Relaxed point defects in Mg2Si (Fm-3m)

Each is one defect in a periodic cell, named by the atoms that it adds and removes. Nearby atoms may have rearranged, and its site needn't be the most stable one. Unless it was free, the lattice is the bulk crystal's, which may come from another functional.

One interstitial N atom (Mg32NSi16, charge -3), relaxed in r2SCAN:
49
Lattice="-6.3377 6.3377 -6.3377 6.3377 6.3377 -6.3377 -6.3377 -6.3377 -6.3377" pbc="T T T"
Mg -1.58 4.76 -14.25
Mg -4.755 1.587 -14.244
Mg -1.581 1.588 -14.245
Mg -4.756 4.759 -14.25
Si -3.167 3.18 -12.806
Si -9.507 3.165 -12.692
Si -3.168 9.502 -12.671
Mg -7.916 1.581 -11.103
Mg -4.756 7.901 -11.099
Mg -1.58 7.903 -11.098
Mg -4.58 1.743 -10.922
Mg -1.757 1.745 -10.919
Mg -4.59 4.579 -10.926
Mg -1.741 4.585 -10.934
Si -3.167 -0.151 -9.515
Si -9.506 -0.003 -9.509
N -3.175 3.095 -9.494
Si -6.502 3.176 -9.512
Si 0.163 3.175 -9.512
Si -3.168 6.452 -9.513
Si 0.002 9.501 -9.509
Mg -1.755 1.742 -8.096
Mg -4.573 1.754 -8.103
Mg -4.596 4.585 -8.082
Mg -1.748 4.58 -8.087
Mg -4.753 -1.574 -7.928
Mg -1.583 -1.577 -7.929
Mg -7.913 1.58 -7.919
Mg 1.58 1.578 -7.92
Mg 1.581 4.764 -7.92
Mg 4.753 4.764 -7.921
Mg -4.756 7.903 -7.926
Mg -1.58 7.9 -7.925
Si -6.332 0.002 -6.345
Si -0.006 0.002 -6.346
Si 0.003 6.338 -6.337
Si -3.167 3.181 -6.207
Mg -4.757 -4.758 -4.766
Mg -4.754 -1.575 -4.766
Mg -1.583 -1.573 -4.765
Mg -4.754 1.588 -4.774
Mg -1.582 1.588 -4.772
Mg -4.754 4.76 -4.765
Mg -1.582 4.76 -4.767
Mg 1.585 4.76 -4.76
Mg 4.756 4.758 -4.76
Si -3.168 0.019 -3.172
Si 0.001 3.164 -3.172
Si -0.002 0 -0.001

One interstitial N atom (Mg32NSi16, charge +1, atomic moments summing to 0.7 μB), loosely relaxed in r2SCAN:
49
Lattice="-6.3377 6.3377 -6.3377 6.3377 6.3377 -6.3377 -6.3377 -6.3377 -6.3377" pbc="T T T"
Mg -7.841 4.832 -17.341
Mg -4.836 4.834 -17.339
Si -6.337 3.145 -15.818
Mg -7.939 4.733 -14.266
Mg -4.736 4.733 -14.266
Si -6.338 0 -12.663
Si -9.566 3.106 -12.679
Si -3.108 3.105 -12.676
N 0.001 0 -11.389
Mg -4.744 4.748 -11.152
Mg -4.744 7.929 -11.154
Mg -7.948 -1.565 -11.102
Mg -4.728 -1.565 -11.102
Mg -7.948 1.566 -11.102
Mg -4.728 1.565 -11.103
Mg -1.563 4.723 -11.109
Mg 1.564 4.725 -11.11
Mg -1.563 7.953 -11.11
Mg 1.564 7.951 -11.11
Mg -1.502 1.505 -11.002
Mg 1.502 1.505 -11.003
Si -6.337 3.155 -9.563
Si -3.14 6.338 -9.582
Si -9.478 0 -9.478
Si -3.198 0 -9.478
Si 0 3.193 -9.48
Mg -4.657 4.672 -8.099
Mg -4.657 8.005 -8.098
Mg -7.906 -1.577 -7.918
Mg -4.769 -1.578 -7.918
Mg -7.906 1.578 -7.918
Mg -4.769 1.578 -7.918
Mg -1.602 1.605 -7.928
Mg 1.602 1.606 -7.928
Mg -1.569 4.774 -7.924
Mg 1.569 4.774 -7.925
Mg -1.569 7.902 -7.925
Mg 1.569 7.902 -7.924
Si 0 0 -6.374
Si -6.338 0 -6.34
Si -3.229 3.233 -6.34
Si 3.229 3.232 -6.341
Mg -1.594 -1.59 -4.817
Mg -1.594 1.59 -4.815
Si -3.198 0 -3.245
Si 0 3.184 -3.225
Mg -1.681 -1.665 -1.761
Mg -1.681 1.666 -1.762
Si -0.001 0.001 -0.452

One interstitial N atom (Mg32NSi16, charge +3), loosely relaxed in r2SCAN:
49
Lattice="-6.3377 6.3377 -6.3377 6.3377 6.3377 -6.3377 -6.3377 -6.3377 -6.3377" pbc="T T T"
Si -6.337 3.234 -15.908
Mg -4.757 4.779 -14.303
Mg -4.756 7.898 -14.299
Mg -11.003 1.506 -14.176
Mg -1.577 4.761 -14.235
Mg -1.575 7.915 -14.234
N -11.432 -0.011 -12.661
Si -9.47 3.191 -12.677
Si -3.227 3.184 -12.676
Si -6.305 6.337 -12.677
Mg -11.005 -1.507 -11.162
Mg -11.002 1.503 -11.163
Mg -7.937 1.6 -11.077
Mg -4.817 1.594 -11.085
Mg -1.579 4.76 -11.118
Mg -1.576 7.919 -11.117
Mg -1.774 1.699 -10.979
Mg -4.761 4.782 -11.044
Mg -4.761 7.897 -11.049
Si 0 3.107 -9.568
Si -9.467 0.002 -9.481
Si -3.226 0 -9.495
Si -3.132 6.34 -9.531
Si 3.109 6.337 -9.528
Si -6.337 -3.226 -9.447
Si -6.334 3.23 -9.447
Mg 4.561 8.04 -8.052
Mg 4.56 4.636 -8.047
Mg -4.757 -1.628 -7.898
Mg -1.578 -1.559 -7.919
Mg -4.757 1.628 -7.898
Mg -1.577 1.558 -7.92
Mg -1.594 4.739 -7.94
Mg 1.518 4.742 -7.935
Mg -1.597 7.94 -7.941
Mg 1.519 7.935 -7.936
Mg -4.661 4.829 -7.841
Si 5.854 6.343 -6.361
Si -6.304 -0.001 -6.339
Si -3.13 3.145 -6.339
Si 3.113 3.153 -6.339
Si -0.044 6.338 -6.339
Mg -4.76 -1.629 -4.781
Mg -1.578 -1.559 -4.767
Mg -4.76 1.627 -4.78
Mg -1.577 1.56 -4.765
Mg -1.601 4.741 -4.743
Mg 1.52 4.743 -4.745
Mg 4.564 4.642 -4.647

One interstitial N atom (Mg72NSi36, charge -1), relaxed in r2SCAN:
109
Lattice="0 -6.3377 12.6755 12.6755 0 6.3377 -6.3377 12.6755 0" pbc="T T T"
Mg 1.48 1.656 1.477
Mg -1.587 4.773 1.59
Mg -1.573 7.92 1.578
Mg -4.725 11.043 1.615
Si 3.147 0.027 3.141
Si 0.004 3.222 3.195
Si -3.171 6.349 3.181
Si 3.168 6.341 3.17
Si 0.002 9.517 3.169
Mg 1.58 -1.577 4.748
Mg -1.576 1.608 4.718
Mg 1.58 1.608 4.716
Mg 4.751 1.584 4.742
Mg -1.593 11.111 4.742
Mg 7.952 1.607 4.763
Mg -1.59 4.764 4.767
Mg 1.578 4.767 4.765
Mg 4.752 4.756 4.752
Mg -4.762 7.917 4.778
Mg -1.59 7.935 4.756
Mg 1.573 7.92 4.765
Mg 4.745 7.913 4.754
Mg 1.585 11.097 4.758
Si -0.002 0.027 6.317
Si 6.341 0.015 6.335
Si -3.172 3.173 6.339
Si 3.171 3.175 6.336
Si 9.474 3.223 6.339
Si -0.016 6.342 6.347
Si 6.328 6.345 6.343
Si -3.169 9.517 6.339
Si 3.133 9.469 6.34
Si 6.339 12.339 6.339
Mg 11.194 1.663 7.817
Mg 1.584 -1.559 7.906
Mg 4.756 -1.577 7.916
Mg 7.923 -1.573 7.917
Mg -1.589 1.599 7.912
Mg 1.583 1.596 7.91
Mg 4.763 1.597 7.92
Mg 7.951 1.603 7.914
Mg -1.607 4.767 7.933
Mg 1.578 4.76 7.925
Mg 4.748 4.754 7.926
Mg 7.914 4.77 7.929
Mg -1.595 7.93 7.931
Mg 1.569 7.919 7.917
Mg 4.746 7.917 7.93
Mg 7.921 7.915 7.93
Mg 4.726 11.04 7.949
Mg -4.763 7.94 7.954
Si 6.335 -3.163 9.503
Si 0.001 -3.113 9.47
Si 3.175 0.02 9.497
Si 9.533 0.031 9.476
Si -0.005 3.177 9.505
Si 6.341 3.176 9.511
Si 3.162 6.338 9.514
Si -3.198 6.367 9.535
Si 6.335 9.466 9.545
Mg -1.588 -1.563 11.083
Mg 1.596 -1.567 11.084
Mg 4.767 -1.573 11.083
Mg 7.932 -1.574 11.071
Mg 11.094 -1.573 11.086
Mg -1.578 1.577 11.093
Mg 1.587 1.595 11.091
Mg 4.757 1.592 11.089
Mg 7.933 1.587 11.084
Mg -4.728 4.701 11.068
Mg -1.588 4.763 11.097
Mg 1.578 4.758 11.096
Mg 4.754 4.759 11.101
Mg 7.92 4.756 11.101
Mg -1.613 7.938 11.099
Mg 1.577 7.934 11.091
Mg 4.756 7.911 11.112
Mg 1.481 -4.677 11.196
N -0.005 -4.858 12.672
Si 9.503 -3.165 12.671
Si 3.204 -3.125 12.674
Si 0.014 0 12.674
Si 6.345 0.002 12.661
Si -3.139 3.13 12.675
Si 3.167 3.176 12.681
Si -0.002 6.347 12.68
Si 6.335 6.333 12.702
Mg 11.091 -1.566 14.239
Mg 7.912 1.581 14.25
Mg 7.923 -4.752 14.267
Mg 4.727 -4.735 14.251
Mg 1.598 -1.567 14.263
Mg 4.765 -1.576 14.255
Mg 7.924 -1.582 14.254
Mg 1.587 1.59 14.262
Mg 4.764 1.579 14.253
Mg -1.586 4.758 14.255
Mg 1.597 4.775 14.276
Mg 4.758 4.754 14.274
Mg 7.914 4.757 14.272
Mg 4.76 7.943 14.292
Si 6.338 -3.166 15.844
Si 9.503 0.009 15.833
Si 6.332 3.122 15.821
Si 3.198 6.368 15.876
Mg 7.909 -1.574 17.426
Mg 7.922 1.577 17.428
Mg 4.727 4.7 17.409
Mg 11.191 -4.676 17.532

One interstitial N atom (Mg72NSi36, atomic moments summing to 0.4 μB), relaxed in r2SCAN:
109
Lattice="0 -6.3377 12.6755 12.6755 0 6.3377 -6.3377 12.6755 0" pbc="T T T"
Mg 1.485 1.671 1.501
Mg -1.583 4.766 1.587
Mg -1.578 7.911 1.585
Mg -4.743 10.972 1.679
Si 3.122 0.006 3.127
Si 0.004 3.209 3.201
Si -3.164 6.334 3.177
Si 3.166 6.327 3.167
Si 0.001 9.509 3.169
Mg -1.575 1.594 4.729
Mg 1.574 1.592 4.732
Mg 4.743 1.576 4.739
Mg -1.599 11.091 4.743
Mg 1.57 -1.593 4.774
Mg 7.946 1.592 4.766
Mg 4.751 4.733 4.753
Mg -1.587 4.753 4.766
Mg 1.584 4.753 4.768
Mg -4.754 7.887 4.789
Mg -1.587 7.924 4.759
Mg 1.577 7.911 4.756
Mg 4.754 7.876 4.751
Mg 1.582 11.094 4.761
Si -0.005 0.013 6.331
Si 6.328 0 6.327
Si 3.168 3.158 6.337
Si 9.491 3.199 6.34
Si -0.008 6.335 6.341
Si 6.332 6.317 6.341
Si -3.17 9.503 6.34
Si 3.167 9.48 6.335
Si 6.34 12.278 6.34
Mg 11.192 1.665 7.839
Mg 1.587 -1.572 7.913
Mg 4.753 -1.59 7.917
Mg 7.919 -1.582 7.911
Mg -1.589 1.588 7.917
Mg 1.581 1.584 7.919
Mg 4.759 1.582 7.92
Mg 7.945 1.588 7.906
Mg 1.576 4.746 7.925
Mg 4.748 4.732 7.924
Mg 7.919 4.743 7.927
Mg -1.602 4.755 7.932
Mg -4.766 7.923 7.946
Mg -1.595 7.919 7.932
Mg 1.577 7.91 7.924
Mg 4.754 7.88 7.93
Mg 7.914 7.878 7.932
Mg 4.741 10.988 8.013
Si 0.003 -3.129 9.471
Si 3.17 0.006 9.503
Si 9.537 0.009 9.47
Si -0.012 3.168 9.509
Si 6.343 3.158 9.508
Si -3.203 6.348 9.544
Si 3.161 6.324 9.512
Si 0 9.499 9.5
Si 6.333 9.421 9.573
Mg -4.745 4.649 11.004
Mg -1.584 -1.568 11.088
Mg 1.589 -1.569 11.087
Mg 4.765 -1.588 11.08
Mg 7.932 -1.595 11.07
Mg 11.097 -1.59 11.11
Mg -1.585 1.573 11.089
Mg 1.583 1.588 11.092
Mg 4.759 1.58 11.085
Mg 7.934 1.577 11.077
Mg 1.579 4.744 11.097
Mg 4.758 4.742 11.094
Mg 7.919 4.742 11.094
Mg -1.586 4.757 11.103
Mg -1.607 7.928 11.104
Mg 1.577 7.921 11.093
Mg 4.751 7.883 11.125
Mg 1.488 -4.671 11.177
Si 6.346 -0.019 12.647
N 0 -4.96 12.676
Si 9.503 -3.18 12.675
Si 3.189 -3.138 12.673
Si 0.005 0.011 12.675
Si -3.173 3.141 12.679
Si 3.17 3.165 12.678
Si 9.507 3.164 12.673
Si 0.007 6.336 12.686
Si 6.339 6.311 12.701
Mg 4.729 -4.745 14.248
Mg 11.089 -1.579 14.248
Mg 4.757 1.553 14.234
Mg 7.918 1.554 14.231
Mg 7.929 -4.76 14.273
Mg 1.588 -1.57 14.262
Mg 4.765 -1.595 14.251
Mg 7.918 -1.598 14.252
Mg 1.583 1.584 14.256
Mg 4.765 4.736 14.25
Mg 7.913 4.738 14.251
Mg -1.585 4.754 14.252
Mg 1.6 4.756 14.274
Mg 4.768 7.925 14.283
Si 6.335 -3.183 15.845
Si 9.502 -0.008 15.836
Si 6.334 3.076 15.795
Si 3.218 6.346 15.889
Mg 4.74 4.633 17.34
Mg 7.915 -1.6 17.426
Mg 7.915 1.541 17.426
Mg 11.193 -4.666 17.514
